Relaxed structures from a DFT study of these cases:
- an O vacancy with added F near the interface of amorphous Al2O3 on amorphous In3GaZn2O8
- an O vacancy near the interface of amorphous Al2O3 on amorphous In3GaZn2O8

They can include metastable forms and reference structures, such as a clean host or a free molecule. Learned potentials proposed many of the starting structures, and made any amorphous part.

A periodic cell (Al52FGa10In30O157Zn20, charge +1), relaxed in r2SCAN:
270
Lattice="11 0 0 0 11 0 0 0 26.1985" pbc="T T T"
O 0.394 10.123 0.201
In 8.309 3.489 0.316
O 7.55 9.438 0.256
In 2.537 3.72 0.592
O 5.578 7.092 0.604
Zn 6.931 0.196 0.839
Zn 3.604 0.344 0.781
Ga 5.74 5.202 1.046
O 9.286 5.164 0.967
O 5.982 3.158 1.149
In 3.504 7.422 1.104
In 9.416 9.143 1.112
O 1.362 7.763 1.197
O 3.859 5.179 1.408
In 0.127 6.055 1.43
Zn 0.042 2.47 1.583
O 9.179 2.239 1.702
O 3.297 9.672 1.725
O 3.301 2.042 1.911
Zn 1.36 9.748 1.954
O 1.053 3.984 2.279
O 5.836 0.096 2.448
O 9.424 7.492 2.412
O 0.855 0.817 2.543
O 8.835 10.554 2.565
O 6.548 5.587 2.745
Zn 8.471 5.709 2.65
In 5.327 2.116 2.793
O 3.973 7.236 3.166
Zn 4.079 5.149 3.394
Ga 10.324 0.133 3.478
Ga 2.329 1.555 3.451
Zn 8.852 2.741 3.512
In 4.298 9.462 3.549
O 0.558 6.516 3.623
O 0.214 9.458 3.603
O 7.157 1.962 3.938
O 9.433 4.512 3.997
Ga 10.172 7.735 4.111
In 7.257 10.691 4.145
O 4.688 3.511 4.218
Zn 2.315 7.114 4.248
O 6.153 8.91 4.211
O 3.52 0.364 4.261
In 0.628 4.428 4.313
In 6.387 6.859 4.523
O 10.039 1.522 4.606
O 2.631 5.285 4.818
O 1.759 2.571 4.881
O 8.516 7.12 5.01
O 2.938 8.709 5.183
Zn 1.171 9.485 5.318
In 6.316 2.865 5.622
O 8.828 10.161 5.562
O 6.834 4.973 5.677
O 10.829 8.105 5.89
Zn 4.285 0.493 6.019
O 6.318 0.481 5.97
In 8.935 5.019 6.03
In 3.155 3.862 6.143
O 5.146 6.913 6.239
O 0.075 4.811 6.322
In 9.15 1.037 6.454
Zn 1.172 1.554 6.487
O 4.519 2.355 6.611
O 8.152 2.948 6.739
In 8.843 8.404 6.805
O 1.234 10.626 6.818
Zn 0.365 6.555 7.04
In 3.848 8.227 7.068
Zn 5.841 5.468 7.297
O 10.642 1.797 7.596
O 9.342 6.446 7.644
O 4.273 10.288 7.595
O 2.113 2.828 7.691
O 1.743 7.754 7.856
O 7.127 8.741 7.94
In 6.398 10.756 7.978
O 4.158 4.704 8.056
Ga 0.878 9.46 8.16
O 8.315 0.537 8.354
In 3.985 2.542 8.673
In 7.772 2.769 8.818
O 10.13 9.183 8.798
O 5.931 1.692 8.918
O 6.809 4.842 8.922
In 0.387 3.04 9.023
Zn 8.635 5.602 9.231
O 4.324 7.972 9.164
O 9.459 3.861 9.645
Zn 2.238 7.499 9.792
In 6.503 8.063 9.793
O 1.736 9.691 9.792
In 3.85 10.094 9.763
O 3.199 1.109 10.014
In 4.778 5.235 10.023
In 9.294 0.053 10.093
O 5.983 10.085 10.196
O 1.804 3.765 10.341
Ga 10.118 8.051 10.341
O 8.466 7.182 10.415
O 10.797 1.413 10.466
O 0.501 6.915 10.618
Zn 1.431 0.435 10.682
O 4.619 3.273 10.683
O 7.981 1.683 10.829
Zn 6.006 1.842 10.92
O 3.181 6.322 11.035
O 5.975 6.519 11.192
Ga 2.946 2.723 11.464
O 9.807 9.513 11.524
In 9.353 2.925 11.726
In 1.45 5.328 11.84
O 3.632 9.461 11.896
Zn 7.82 6.359 12.159
Zn 5.516 10.288 12.2
O 2.052 1.3 12.339
O 10.876 4.029 12.432
In 4.439 7.438 12.354
O 5.47 1.11 12.579
O 7.915 4.445 12.566
O 2.969 4.067 12.748
O 6.126 8.635 12.828
Ga 9.87 8.916 13.299
O 9.984 1.559 13.434
O 8.595 7.561 13.522
In 2.449 9.473 13.633
Ga 0.808 1.421 13.653
O 0.583 8.379 13.718
O 0.962 5.669 14.041
O 3.327 7.551 14.018
Al 0.035 4.221 14.154
Ga 5.965 1.497 14.279
Al 7.862 4.157 14.281
Zn 3.172 3.513 14.476
O 7.544 2.455 14.603
In 7.079 8.683 14.617
O 1.269 10.924 14.585
O 1.071 2.907 14.77
O 9.325 9.924 14.799
O 9.498 4.551 14.957
Al 0.739 7.11 14.957
O 6.463 10.791 14.976
O 4.626 2.425 15.079
In 9.128 1.095 15.3
O 7.213 5.53 15.28
O 3.069 9.404 15.714
O 10.158 7.29 15.835
Al 8.916 6.012 15.912
Al 3.622 7.627 15.857
O 5.627 7.663 15.913
O 4.009 5.791 15.968
O 1.877 6.947 16.26
Al 9.715 9.004 16.329
Al 1.808 10.511 16.282
Al 5.715 5.809 16.36
O 2.887 3.566 16.479
O 8.011 8.477 16.615
O 10.381 2.143 16.686
Al 1.204 2.68 16.651
Al 2.41 5.28 16.73
Al 6.501 10.954 16.73
F 5.995 1.583 16.835
O 2.018 1.134 16.88
Al 4.564 2.84 16.859
O 0.255 9.732 16.953
O 8.215 0.231 17.055
O 0.558 4.368 17.107
O 5.738 4.163 17.195
Al 9.805 3.642 17.484
O 8.849 5.176 17.463
Al 6.483 8.17 17.521
O 5.51 9.758 17.461
O 8.09 2.896 17.9
O 3.849 7.761 17.889
O 6.604 6.373 17.955
Al 7.254 4.459 18.098
O 2.577 10.256 18.221
O 4.165 2.01 18.401
Al 4.066 9.4 18.39
Al 8.023 1.275 18.496
O 2.505 5.357 18.489
Al 2.532 1.133 18.708
Al 0.811 9.644 18.696
O 1.4 2.595 18.784
Al 2.692 7.003 18.982
O 6.517 0.551 19.147
Al 1.086 4.421 19.108
O 1.311 8.036 19.211
O 10.198 3.534 19.281
O 6.823 8.506 19.266
O 10.135 9.126 19.318
O 0.01 5.786 19.525
O 0.796 0.233 19.595
O 9.355 0.964 19.573
Al 10.913 1.892 19.628
Al 7.21 6.792 19.719
Al 5.065 1.536 19.902
O 7.505 4.771 19.867
Al 10.652 7.475 19.974
Al 9.425 5.074 20.073
O 8.908 6.839 20.115
O 4.532 9.37 20.166
Al 6.392 9.953 20.325
Al 9.492 10.37 20.344
O 3.37 0.886 20.388
O 3.431 6.81 20.564
O 5.913 2.837 20.898
O 1.844 4.318 20.897
O 5.914 6.392 20.882
O 7.976 10.184 21.116
O 0.471 1.921 21.335
Al 6.1 4.644 21.303
Al 4.818 7.771 21.32
O 5.578 0.368 21.378
Al 0.959 0.202 21.522
Al 3.796 10.5 21.501
Al 2.953 5.503 21.63
O 2.087 9.844 21.579
O 0.155 7.444 21.682
O 9.78 4.678 21.765
O 10.427 10.403 21.804
O 6.172 8.771 21.979
Al 1.421 3.113 22.118
Al 6.441 1.705 22.243
O 4.364 4.557 22.178
Al 1.722 8.166 22.425
Al 0.168 5.772 22.597
O 3.638 8.29 22.611
O 8.135 2.143 22.679
Al 7.577 9.49 22.688
O 7.162 4.773 22.809
O 1.944 6.325 22.809
Al 8.72 3.87 22.921
O 2.805 2.393 22.985
O 0.722 4.082 23.341
O 3.989 10.908 23.322
O 1.027 0.428 23.48
Al 4.153 3.404 23.513
O 9.008 8.844 23.508
Al 10.472 9.967 23.492
O 7.047 10.973 23.643
O 5.593 2.372 23.667
Al 2.667 0.875 23.912
O 0.777 8.803 23.902
O 10.139 5.937 24.026
O 5.022 6.387 24.049
Al 8.373 1.227 24.233
Al 6.565 5.703 24.228
Al 4.137 7.841 24.225
Al 5.398 10.726 24.385
Al 9.303 7.357 24.507
O 9.814 0.285 24.591
O 9.299 3.465 24.558
O 7.585 7.046 24.843
O 5.383 9.025 24.831
Al 10.982 4.099 24.925
O 4.017 3.378 25.286
Al 0.512 0.704 25.366
O 2.822 8.012 25.367
O 2.34 0.75 25.595
Al 5.683 2.562 25.595
O 6.583 4.541 25.561
O 7.445 1.736 25.652
Al 1.036 8.434 25.666
O 5.179 0.729 25.833
O 0.398 2.456 25.823
Al 6.561 8.146 25.833
O 10.265 7.837 25.89
O 1.065 5.036 25.99

A periodic cell (Al52FGa10In30O157Zn20, charge +1), relaxed in r2SCAN:
270
Lattice="11 0 0 0 11 0 0 0 26.1985" pbc="T T T"
O 0.354 10.056 0.216
O 7.545 9.473 0.269
In 8.219 3.528 0.419
O 5.44 7.122 0.387
In 2.562 3.711 0.632
Zn 3.628 0.317 0.747
Zn 6.933 0.248 0.773
O 9.19 5.198 0.996
Ga 5.708 5.279 0.989
O 6.031 3.221 1.108
In 3.431 7.433 1.117
In 9.405 9.106 1.097
O 1.3 7.721 1.167
O 3.848 5.197 1.412
In 0.073 6.013 1.412
Zn 0.059 2.379 1.623
O 9.19 2.231 1.692
O 3.284 9.657 1.724
O 3.313 2.013 1.897
Zn 1.349 9.725 1.966
O 1.038 3.949 2.259
O 5.863 0.118 2.4
O 9.449 7.482 2.413
O 0.881 0.777 2.583
O 8.876 10.516 2.588
O 6.51 5.703 2.677
Zn 8.45 5.726 2.721
In 5.368 2.127 2.751
O 3.955 7.25 3.154
Zn 4.143 5.165 3.417
Ga 10.341 0.079 3.543
Ga 2.366 1.537 3.478
Zn 8.889 2.709 3.527
O 0.575 6.487 3.604
O 0.258 9.423 3.636
In 4.285 9.448 3.563
O 7.176 1.956 3.93
O 9.437 4.496 3.999
Ga 10.209 7.718 4.116
In 7.276 10.703 4.141
O 4.737 3.499 4.172
O 6.158 8.929 4.2
O 3.552 0.346 4.279
In 0.654 4.413 4.301
Zn 2.316 7.095 4.272
O 10.057 1.503 4.625
In 6.426 6.886 4.554
O 2.67 5.265 4.813
O 1.783 2.564 4.9
O 8.546 7.119 5.005
O 2.934 8.693 5.202
Zn 1.184 9.489 5.383
In 6.309 2.857 5.621
O 8.856 10.17 5.575
O 6.863 4.974 5.652
O 10.854 8.082 5.898
Zn 4.322 0.488 6.043
O 6.358 0.501 5.994
In 8.965 4.973 6.056
In 3.114 3.892 6.226
O 5.141 6.869 6.216
O 0.117 4.833 6.287
In 9.168 1.039 6.498
Zn 1.155 1.605 6.548
O 4.497 2.365 6.611
O 8.118 2.945 6.763
In 8.894 8.396 6.828
O 1.14 10.66 6.868
Zn 0.383 6.547 7.067
In 3.865 8.181 7.075
Zn 5.875 5.448 7.296
O 10.592 2.034 7.539
O 4.332 10.228 7.567
O 9.358 6.405 7.66
O 2.11 2.839 7.781
O 1.766 7.74 7.873
O 7.16 8.732 7.921
In 6.451 10.755 8.002
O 4.17 4.703 8.061
Ga 0.888 9.453 8.207
O 8.372 0.54 8.427
In 4.004 2.526 8.704
O 10.142 9.124 8.793
O 5.978 1.715 8.931
In 7.824 2.774 8.866
O 6.81 4.873 8.941
O 4.401 7.887 9.149
In 0.378 3.013 9.158
Zn 8.663 5.579 9.276
In 3.907 10.002 9.736
O 9.444 3.846 9.778
Zn 2.186 7.497 9.84
In 6.551 8.026 9.776
O 1.783 9.617 9.82
O 3.324 0.989 9.93
In 4.755 5.293 10.021
In 9.304 0.09 10.223
O 6.032 10.046 10.201
O 10.936 1.291 10.378
Ga 10.093 8.041 10.352
O 1.795 3.795 10.463
O 8.456 7.156 10.454
Zn 1.599 0.447 10.68
O 4.598 3.309 10.71
O 0.459 6.892 10.652
O 7.985 1.695 10.923
Zn 5.971 1.818 10.91
O 3.153 6.348 11.071
O 5.964 6.541 11.231
O 9.771 9.479 11.545
Ga 2.997 2.884 11.623
In 1.389 5.369 11.925
O 3.641 9.457 11.907
In 9.189 2.976 12.006
Zn 5.51 10.283 12.203
O 2.208 1.36 12.329
Zn 7.788 6.412 12.254
In 4.447 7.462 12.379
O 10.806 4.043 12.546
O 5.416 1.105 12.569
O 7.84 4.535 12.733
O 2.945 4.184 12.915
O 6.125 8.669 12.918
O 10.146 1.394 13.298
Ga 9.867 8.899 13.322
Ga 0.954 1.503 13.633
O 8.569 7.581 13.613
In 2.482 9.509 13.67
O 0.603 8.44 13.755
O 3.335 7.576 14.049
O 0.908 5.734 14.058
Ga 6.121 1.586 14.164
Al 7.272 4.051 14.328
Al 0.034 4.255 14.268
O 7.836 2.335 14.364
O 5.583 3.4 14.425
Zn 3.814 4.177 14.549
O 1.39 0.01 14.619
In 7.08 8.873 14.697
O 1.041 2.913 14.821
O 9.31 9.924 14.797
Al 0.747 7.164 14.995
O 6.303 10.926 15.041
In 9.328 1.096 15.217
O 9.621 4.491 15.301
O 7.198 5.494 15.438
O 10.168 7.33 15.85
O 3.094 9.421 15.775
O 4.024 5.758 15.896
Al 8.915 6.043 15.926
Al 3.627 7.668 15.88
O 5.597 7.712 15.963
O 1.917 6.95 16.27
Al 9.716 9.02 16.341
Al 1.854 10.555 16.328
F 5.092 1.601 16.396
O 3.017 3.549 16.44
Al 5.7 5.871 16.448
Al 1.276 2.648 16.637
O 8.012 8.527 16.652
Al 6.331 0.274 16.831
O 8.154 0.368 16.839
O 10.461 2.111 16.754
Al 2.373 5.274 16.76
O 0.276 9.744 16.923
O 2.132 1.153 16.976
O 0.712 4.394 17.068
Al 9.859 3.811 17.179
Al 4.413 2.957 17.334
O 8.138 3.092 17.449
O 5.65 4.202 17.409
Al 6.473 8.268 17.534
O 5.527 9.882 17.534
O 8.931 5.385 17.578
O 3.883 7.759 17.934
Al 7.32 4.562 18.026
O 6.599 6.42 17.96
Al 8.21 1.518 18.163
O 2.547 10.241 18.292
Al 4.065 9.427 18.405
O 6.508 1.193 18.505
O 2.586 5.35 18.523
Al 0.798 9.598 18.679
O 4.045 2.035 18.809
O 1.39 2.623 18.811
Al 2.401 1.081 18.91
O 10.13 3.559 19.077
Al 1.109 4.42 19.104
Al 2.773 6.999 19.093
O 1.322 7.982 19.197
O 6.729 8.492 19.293
O 10.123 9.112 19.276
O 0.64 0.261 19.43
O 9.23 1.02 19.471
Al 10.804 1.951 19.528
O 0.047 5.778 19.491
Al 7.2 6.801 19.696
Al 5.448 1.687 19.822
O 7.516 4.74 19.804
Al 9.423 5.063 19.906
Al 10.629 7.455 19.934
O 8.899 6.831 20.049
O 4.438 9.497 20.159
Al 9.428 10.41 20.241
Al 6.233 9.735 20.491
O 3.49 6.764 20.712
O 2.759 0.706 20.761
O 1.806 4.293 20.918
O 5.998 6.356 20.93
O 5.807 0.47 21.05
O 6.042 2.895 20.976
O 7.926 10.069 21.007
Al 0.99 0.229 21.324
O 0.322 1.943 21.252
Al 6.237 4.632 21.298
O 1.748 9.58 21.452
Al 3.442 10.172 21.517
O 9.796 4.635 21.602
Al 2.903 5.432 21.689
O 0.028 7.371 21.672
O 10.349 10.536 21.709
Al 4.892 7.451 21.808
Al 1.306 3.064 22.083
O 6.123 8.776 22.064
O 4.355 4.551 22.246
Al 6.586 1.653 22.274
Al 1.544 8.079 22.419
Al 0.042 5.718 22.508
O 3.517 8.46 22.615
O 8.203 2.324 22.724
Al 7.593 9.577 22.661
O 7.188 4.863 22.837
O 1.84 6.281 22.824
O 2.687 2.44 23.047
Al 8.836 4.139 23.006
O 3.998 10.939 23.158
O 0.566 4.033 23.325
O 1.018 0.363 23.395
Al 10.485 10.071 23.38
O 6.982 0.086 23.461
Al 4.123 3.334 23.489
O 8.999 8.941 23.491
O 5.556 2.299 23.64
O 5.059 6.728 23.586
Al 2.643 0.836 23.796
O 9.738 5.864 23.767
O 0.676 8.783 23.891
Al 6.489 5.838 24.146
Al 4.069 8.066 24.242
Al 8.638 1.6 24.293
Al 5.386 10.884 24.278
Al 9.221 7.396 24.406
O 9.861 0.359 24.583
O 9.354 3.363 24.656
O 7.487 7.175 24.785
O 5.325 9.194 24.846
Al 0.09 3.826 24.983
O 4.008 3.39 25.275
Al 0.571 0.577 25.355
O 2.756 7.999 25.357
O 2.392 0.541 25.486
Al 5.68 2.593 25.547
O 6.458 4.666 25.477
O 7.453 1.802 25.616
Al 0.956 8.392 25.641
O 5.185 0.786 25.808
O 10.209 7.739 25.825
Al 6.506 8.264 25.802
O 0.538 2.311 25.866
O 1.01 4.954 25.97

A periodic cell (Al52FGa10In30O157Zn20, charge +1), relaxed in r2SCAN:
270
Lattice="11 0 0 0 11 0 0 0 26.1985" pbc="T T T"
O 0.333 10.044 0.233
O 7.534 9.442 0.285
In 8.221 3.506 0.384
O 5.429 7.089 0.397
In 2.537 3.696 0.625
Zn 6.925 0.221 0.791
Zn 3.611 0.301 0.753
Ga 5.693 5.243 0.993
O 9.178 5.183 0.982
O 6.002 3.205 1.117
In 3.428 7.413 1.143
In 9.405 9.102 1.1
O 1.295 7.711 1.19
O 3.828 5.177 1.412
In 0.06 6.004 1.425
Zn 0.041 2.382 1.635
O 9.173 2.229 1.691
O 3.27 9.645 1.74
O 3.292 2.005 1.891
Zn 1.336 9.714 1.975
O 1.022 3.945 2.278
O 5.843 0.104 2.411
O 9.434 7.468 2.41
O 0.862 0.768 2.584
O 8.852 10.517 2.581
O 6.491 5.683 2.682
Zn 8.426 5.717 2.701
In 5.341 2.114 2.756
O 3.96 7.231 3.175
Zn 4.114 5.15 3.41
Ga 10.317 0.078 3.538
Ga 2.343 1.537 3.469
Zn 8.868 2.72 3.516
O 0.559 6.487 3.623
O 0.226 9.417 3.632
In 4.275 9.456 3.57
O 7.159 1.959 3.923
O 9.415 4.505 4
Ga 10.181 7.712 4.118
In 7.257 10.7 4.136
O 4.71 3.491 4.177
O 6.143 8.925 4.206
O 3.545 0.362 4.274
In 0.63 4.412 4.318
Zn 2.307 7.094 4.282
In 6.383 6.881 4.549
O 10.04 1.512 4.612
O 2.648 5.265 4.816
O 1.769 2.564 4.89
O 8.513 7.121 5.003
O 2.928 8.699 5.199
Zn 1.163 9.47 5.366
In 6.306 2.868 5.61
O 8.844 10.17 5.556
O 6.825 4.984 5.661
O 10.823 8.085 5.901
Zn 4.305 0.513 6.037
O 6.341 0.501 5.984
In 8.933 5.004 6.047
In 3.124 3.886 6.205
O 5.131 6.908 6.245
O 0.082 4.827 6.312
In 9.14 1.046 6.472
Zn 1.161 1.573 6.513
O 4.511 2.382 6.618
O 8.125 2.959 6.747
In 8.852 8.409 6.819
O 1.179 10.641 6.843
Zn 0.358 6.555 7.073
In 3.852 8.232 7.09
Zn 5.841 5.466 7.307
O 10.613 1.908 7.561
O 4.289 10.29 7.592
O 2.107 2.826 7.733
O 9.33 6.433 7.653
O 1.745 7.765 7.866
O 7.134 8.75 7.942
In 6.411 10.769 8.003
O 4.148 4.717 8.076
Ga 0.872 9.469 8.197
O 8.333 0.549 8.384
In 3.988 2.547 8.704
In 7.778 2.779 8.841
O 10.122 9.172 8.807
O 5.939 1.709 8.942
O 6.796 4.862 8.937
In 0.375 3.031 9.082
O 4.356 7.978 9.17
Zn 8.634 5.603 9.263
O 9.444 3.862 9.691
Zn 2.218 7.53 9.816
In 6.522 8.07 9.809
O 1.75 9.68 9.815
In 3.875 10.088 9.777
O 3.233 1.081 9.999
In 4.762 5.267 10.048
In 9.276 0.067 10.156
O 6.011 10.094 10.218
O 10.822 1.387 10.447
O 1.8 3.776 10.386
O 8.454 7.178 10.444
Ga 10.097 8.058 10.36
O 0.477 6.915 10.607
Zn 1.476 0.46 10.693
O 4.607 3.294 10.71
O 7.972 1.697 10.863
Zn 5.992 1.856 10.954
O 3.171 6.368 11.043
O 5.971 6.543 11.226
O 9.774 9.507 11.545
Ga 2.958 2.794 11.55
In 9.31 2.934 11.818
In 1.42 5.364 11.849
O 3.65 9.496 11.91
Zn 7.809 6.382 12.229
Zn 5.527 10.333 12.242
O 2.089 1.339 12.342
In 4.446 7.48 12.371
O 10.828 4.075 12.463
O 5.468 1.152 12.634
O 7.918 4.479 12.661
O 2.965 4.168 12.779
O 6.12 8.685 12.893
Ga 9.866 8.917 13.33
O 10.018 1.467 13.381
O 8.572 7.59 13.582
Ga 0.847 1.473 13.664
O 0.607 8.433 13.698
In 2.473 9.526 13.652
O 0.966 5.722 14.005
O 3.311 7.572 14.024
Al 0.021 4.29 14.186
Ga 6.013 1.6 14.316
Al 7.889 4.188 14.386
Zn 3.542 4.099 14.512
O 7.667 2.454 14.606
O 1.327 10.979 14.612
In 7.076 8.816 14.684
O 1.009 2.951 14.754
O 9.317 9.905 14.846
Al 0.805 7.157 14.932
O 4.997 2.953 15.012
O 9.52 4.61 15.087
O 6.496 10.898 15.066
In 9.17 1.08 15.291
O 7.219 5.548 15.354
O 3.108 9.42 15.732
O 10.262 7.322 15.826
O 4.014 5.749 15.877
Al 3.641 7.641 15.863
O 5.626 7.655 15.929
Al 8.868 6.21 15.996
O 1.921 6.958 16.25
Al 1.866 10.552 16.314
O 2.89 3.601 16.413
Al 5.713 5.795 16.375
Al 9.779 8.984 16.354
F 4.966 1.132 16.547
Al 1.23 2.705 16.567
O 8.106 8.24 16.614
O 10.424 2.155 16.688
Al 2.362 5.295 16.776
Al 6.362 0.131 16.904
O 2.07 1.19 16.883
Al 4.524 2.912 16.851
O 8.171 0.274 17.009
O 0.304 9.748 16.955
O 0.618 4.412 17.077
Al 9.843 3.743 17.347
O 5.734 4.171 17.264
O 8.9 5.301 17.529
Al 6.517 8.142 17.534
O 5.583 9.702 17.49
O 8.135 2.987 17.672
O 3.861 7.734 17.904
O 6.587 6.352 17.978
Al 7.287 4.504 18.064
O 2.599 10.293 18.203
Al 8.086 1.408 18.371
Al 4.082 9.396 18.357
O 4.108 2.273 18.49
O 2.539 5.377 18.531
O 6.42 0.935 18.702
Al 2.579 1.235 18.697
Al 0.86 9.638 18.698
O 1.392 2.617 18.806
Al 1.108 4.42 19.117
Al 2.79 7.003 19.108
O 10.181 3.545 19.178
O 1.383 8.046 19.28
O 6.834 8.444 19.285
O 10.152 9.101 19.265
O 9.301 0.985 19.538
O 0.047 5.794 19.503
O 0.739 0.23 19.568
Al 10.88 1.908 19.564
Al 7.217 6.747 19.734
Al 5.096 1.611 19.839
O 7.534 4.723 19.845
Al 9.446 5.058 19.984
Al 10.663 7.468 19.961
O 8.921 6.816 20.11
O 4.498 9.426 20.1
Al 9.444 10.356 20.258
O 3.382 0.921 20.36
Al 6.28 9.706 20.439
O 3.503 6.748 20.716
O 5.944 2.825 20.939
O 1.806 4.291 20.93
O 5.989 6.315 20.946
O 7.931 10.098 21.027
O 5.702 0.366 21.173
O 0.393 1.911 21.303
Al 6.189 4.572 21.296
Al 0.876 0.195 21.448
Al 3.741 10.476 21.382
O 2.025 9.865 21.543
O 9.85 4.625 21.659
Al 2.906 5.433 21.703
O 0.124 7.452 21.683
Al 4.893 7.44 21.818
O 10.343 10.401 21.759
O 6.146 8.745 22.043
Al 1.332 3.082 22.117
Al 6.534 1.637 22.228
O 4.338 4.516 22.261
Al 1.68 8.166 22.419
Al 0.092 5.762 22.559
O 8.178 2.267 22.682
O 3.53 8.365 22.672
Al 7.583 9.554 22.669
O 7.192 4.803 22.825
O 1.863 6.291 22.842
O 2.707 2.336 22.994
Al 8.828 4.06 22.986
O 4.02 10.941 23.187
O 0.949 0.383 23.446
O 0.634 4.037 23.371
O 7.033 0.063 23.528
Al 4.11 3.276 23.481
O 8.972 8.883 23.515
Al 10.441 9.996 23.457
O 5.565 2.276 23.644
O 5.101 6.68 23.606
Al 2.617 0.757 23.821
O 9.787 5.86 23.803
O 0.729 8.801 23.902
Al 6.511 5.78 24.145
Al 8.532 1.482 24.257
Al 4.089 7.992 24.276
Al 5.404 10.854 24.306
Al 9.213 7.353 24.448
O 9.805 0.302 24.615
O 9.337 3.317 24.619
O 7.497 7.106 24.832
O 5.34 9.155 24.849
Al 0.059 3.82 24.99
O 3.977 3.346 25.264
Al 0.528 0.573 25.372
O 2.77 7.968 25.392
O 2.356 0.503 25.509
O 6.448 4.61 25.475
O 7.428 1.778 25.631
Al 5.663 2.577 25.555
Al 0.974 8.379 25.654
O 5.171 0.762 25.824
O 10.223 7.74 25.832
Al 6.509 8.221 25.816
O 0.511 2.304 25.88
O 0.983 4.941 25.991
